Relaxed surfaces of Ti3S4 (P63/m)

Miller indices refer to the conventional cell with roughly a = 9.5 Å, c = 3.4 Å. A slab's termination, or an adsorbate's site, needn't be the most stable one. Unless it was free, the lattice is the bulk crystal's, which may come from another functional.

A (11-20) slab (16 S and 12 Ti atoms), relaxed in RPBE:
28
Lattice="3.4336 0 0 0 16.6182 0 0 0 24.2945" pbc="T T F"
S 0.858 10.921 7.237
S 0.858 7.683 8.188
Ti 2.575 9.417 8.267
Ti 2.575 12.286 8.543
S 0.858 3.343 8.593
S 0.858 13.907 9.206
Ti 0.858 5.531 9.366
Ti 2.575 3.081 10.346
S 2.575 10.649 10.289
S 2.575 0.46 10.558
S 2.575 5.493 10.975
Ti 0.858 12.273 11.032
Ti 0.858 15.519 11.358
S 2.575 13.793 12.095
S 0.858 2.825 12.199
Ti 2.575 1.1 12.937
Ti 2.575 4.345 13.263
S 0.858 11.125 13.319
S 0.858 16.158 13.737
Ti 0.858 13.537 13.949
S 0.858 5.969 14.006
Ti 2.575 11.087 14.928
S 2.575 2.712 15.089
S 2.575 13.275 15.701
Ti 0.858 4.332 15.752
Ti 0.858 7.201 16.028
S 2.575 8.936 16.107
S 2.575 5.697 17.058

A (11-20) slab with Cl added as an adsorbate (1 Cl, 32 S and 24 Ti atoms), relaxed in RPBE with the first 30 atoms held:
57
Lattice="6.8673 0 0 0 16.6182 0 0 0 24.2945" pbc="T T F"
S 0.858 10.921 5.987
S 4.292 10.921 5.987
S 0.858 7.683 6.938
S 4.292 7.683 6.938
Ti 2.575 9.417 7.017
Ti 6.009 9.417 7.017
S 0.858 3.343 7.343
S 4.292 3.343 7.343
Ti 2.575 12.286 7.293
Ti 6.009 12.286 7.293
S 0.858 13.907 7.956
S 4.292 13.907 7.956
Ti 0.858 5.531 8.116
Ti 4.292 5.531 8.116
S 2.575 10.649 9.039
S 6.009 10.649 9.039
Ti 2.575 3.081 9.096
Ti 6.009 3.081 9.096
S 2.575 0.46 9.308
S 6.009 0.46 9.308
S 2.575 5.493 9.725
S 6.009 5.493 9.725
Ti 0.858 12.273 9.782
Ti 4.292 12.273 9.782
Ti 0.858 15.519 10.108
Ti 4.292 15.519 10.108
S 2.575 13.793 10.845
S 6.009 13.793 10.845
S 0.858 2.825 10.949
S 4.292 2.825 10.949
Ti 2.584 1.121 11.676
Ti 6.001 1.121 11.677
Ti 2.571 4.315 12.01
Ti 6.013 4.315 12.009
S 0.857 11.255 12.157
S 4.291 11.24 12.409
S 0.859 16.215 12.472
S 4.293 16.206 12.474
S 0.858 5.915 12.742
S 4.293 5.905 12.737
Ti 4.291 13.64 12.737
Ti 0.86 13.671 12.687
S 2.577 2.678 13.834
S 6.008 2.677 13.831
Ti 2.339 11.294 13.961
Ti 6.243 11.298 13.96
S 2.605 8.773 14.442
S 5.981 8.773 14.445
S 2.586 13.621 14.418
S 5.999 13.62 14.415
Ti 0.858 4.295 14.505
Ti 4.293 4.292 14.508
Ti 4.292 7.138 14.737
Ti 0.859 7.156 14.741
S 2.571 5.624 15.814
S 6.014 5.625 15.811
Cl 0.858 11.192 15.904

A (11-20) slab with Cl added as an adsorbate (1 Cl, 32 S and 24 Ti atoms), relaxed in RPBE with the first 30 atoms held:
57
Lattice="6.8673 0 0 0 16.6182 0 0 0 24.2945" pbc="T T F"
S 0.858 10.921 5.987
S 4.292 10.921 5.987
S 0.858 7.683 6.938
S 4.292 7.683 6.938
Ti 2.575 9.417 7.017
Ti 6.009 9.417 7.017
S 0.858 3.343 7.343
S 4.292 3.343 7.343
Ti 2.575 12.286 7.293
Ti 6.009 12.286 7.293
S 0.858 13.907 7.956
S 4.292 13.907 7.956
Ti 0.858 5.531 8.116
Ti 4.292 5.531 8.116
S 2.575 10.649 9.039
S 6.009 10.649 9.039
Ti 2.575 3.081 9.096
Ti 6.009 3.081 9.096
S 2.575 0.46 9.308
S 6.009 0.46 9.308
S 2.575 5.493 9.725
S 6.009 5.493 9.725
Ti 0.858 12.273 9.782
Ti 4.292 12.273 9.782
Ti 0.858 15.519 10.108
Ti 4.292 15.519 10.108
S 2.575 13.793 10.845
S 6.009 13.793 10.845
S 0.858 2.825 10.949
S 4.292 2.825 10.949
Ti 2.575 1.115 11.688
Ti 6.009 1.122 11.673
Ti 2.575 4.33 12.006
Ti 6.009 4.307 12.003
S 0.877 11.232 12.232
S 4.274 11.232 12.232
S 0.844 16.203 12.477
S 4.306 16.203 12.477
S 0.829 5.918 12.707
S 4.321 5.918 12.707
Ti 0.855 13.639 12.71
Ti 4.296 13.639 12.71
S 6.009 2.703 13.842
Ti 6.009 11.168 13.814
S 2.575 2.717 13.854
S 2.575 8.702 13.893
Ti 2.575 11.297 14.022
S 2.575 13.692 14.362
Ti 0.842 4.343 14.5
Ti 4.309 4.343 14.5
S 6.009 13.414 14.462
Ti 0.904 7.227 14.667
Ti 4.246 7.227 14.667
S 6.009 8.928 14.886
S 6.009 5.679 15.752
S 2.575 5.771 15.784
Cl 2.575 11.017 16.289

A (11-20) slab (32 S and 24 Ti atoms), relaxed in RPBE with the first 30 atoms held:
56
Lattice="6.8673 0 0 0 16.6182 0 0 0 24.2945" pbc="T T F"
S 0.858 10.921 5.987
S 4.292 10.921 5.987
S 0.858 7.683 6.938
S 4.292 7.683 6.938
Ti 2.575 9.417 7.017
Ti 6.009 9.417 7.017
S 0.858 3.343 7.343
S 4.292 3.343 7.343
Ti 2.575 12.286 7.293
Ti 6.009 12.286 7.293
S 0.858 13.907 7.956
S 4.292 13.907 7.956
Ti 0.858 5.531 8.116
Ti 4.292 5.531 8.116
S 2.575 10.649 9.039
S 6.009 10.649 9.039
Ti 2.575 3.081 9.096
Ti 6.009 3.081 9.096
S 2.575 0.46 9.308
S 6.009 0.46 9.308
S 2.575 5.493 9.725
S 6.009 5.493 9.725
Ti 0.858 12.273 9.782
Ti 4.292 12.273 9.782
Ti 0.858 15.519 10.108
Ti 4.292 15.519 10.108
S 2.575 13.793 10.845
S 6.009 13.793 10.845
S 0.858 2.825 10.949
S 4.292 2.825 10.949
Ti 2.578 1.1 11.688
Ti 6.006 1.1 11.688
Ti 2.578 4.346 12.014
Ti 6.006 4.346 12.014
S 0.858 11.13 12.034
S 4.291 11.122 12.112
S 0.859 16.161 12.485
S 4.292 16.158 12.488
Ti 0.858 13.533 12.695
Ti 4.291 13.54 12.705
S 0.858 5.967 12.754
S 4.292 5.971 12.757
Ti 2.511 11.089 13.684
Ti 6.071 11.088 13.684
S 2.576 2.71 13.839
S 6.008 2.71 13.839
Ti 0.858 4.328 14.503
Ti 4.292 4.331 14.502
S 2.573 13.281 14.452
S 6.01 13.281 14.451
Ti 0.858 7.192 14.778
Ti 4.292 7.199 14.782
S 2.569 8.928 14.852
S 6.014 8.928 14.853
S 2.576 5.691 15.812
S 6.009 5.691 15.812

A (11-20) slab with OH added as an adsorbate (1 H, 1 O, 32 S and 24 Ti atoms), relaxed in RPBE with the first 30 atoms held:
58
Lattice="6.8673 0 0 0 16.6182 0 0 0 24.2945" pbc="T T F"
S 0.858 10.921 5.987
S 4.292 10.921 5.987
S 0.858 7.683 6.938
S 4.292 7.683 6.938
Ti 2.575 9.417 7.017
Ti 6.009 9.417 7.017
S 0.858 3.343 7.343
S 4.292 3.343 7.343
Ti 2.575 12.286 7.293
Ti 6.009 12.286 7.293
S 0.858 13.907 7.956
S 4.292 13.907 7.956
Ti 0.858 5.531 8.116
Ti 4.292 5.531 8.116
S 2.575 10.649 9.039
S 6.009 10.649 9.039
Ti 2.575 3.081 9.096
Ti 6.009 3.081 9.096
S 2.575 0.46 9.308
S 6.009 0.46 9.308
S 2.575 5.493 9.725
S 6.009 5.493 9.725
Ti 0.858 12.273 9.782
Ti 4.292 12.273 9.782
Ti 0.858 15.519 10.108
Ti 4.292 15.519 10.108
S 2.575 13.793 10.845
S 6.009 13.793 10.845
S 0.858 2.825 10.949
S 4.292 2.825 10.949
Ti 2.567 1.117 11.676
Ti 6.018 1.117 11.676
Ti 2.578 4.318 12.015
Ti 6.006 4.318 12.015
S 4.293 11.229 12.121
S 0.86 11.209 12.389
S 0.858 16.196 12.476
S 4.292 16.205 12.471
Ti 0.858 13.63 12.724
Ti 4.292 13.647 12.685
S 0.858 5.911 12.756
S 4.292 5.918 12.758
S 2.574 2.668 13.829
S 6.01 2.668 13.83
Ti 2.806 11.297 13.926
Ti 5.78 11.299 13.926
S 2.566 13.588 14.437
S 6.018 13.59 14.438
Ti 0.858 4.276 14.512
Ti 4.292 4.279 14.508
S 2.543 8.784 14.581
S 6.04 8.784 14.582
Ti 0.858 7.111 14.777
Ti 4.292 7.136 14.771
O 4.293 11.115 15.303
S 2.581 5.604 15.832
S 6.002 5.604 15.833
H 4.296 10.296 15.828
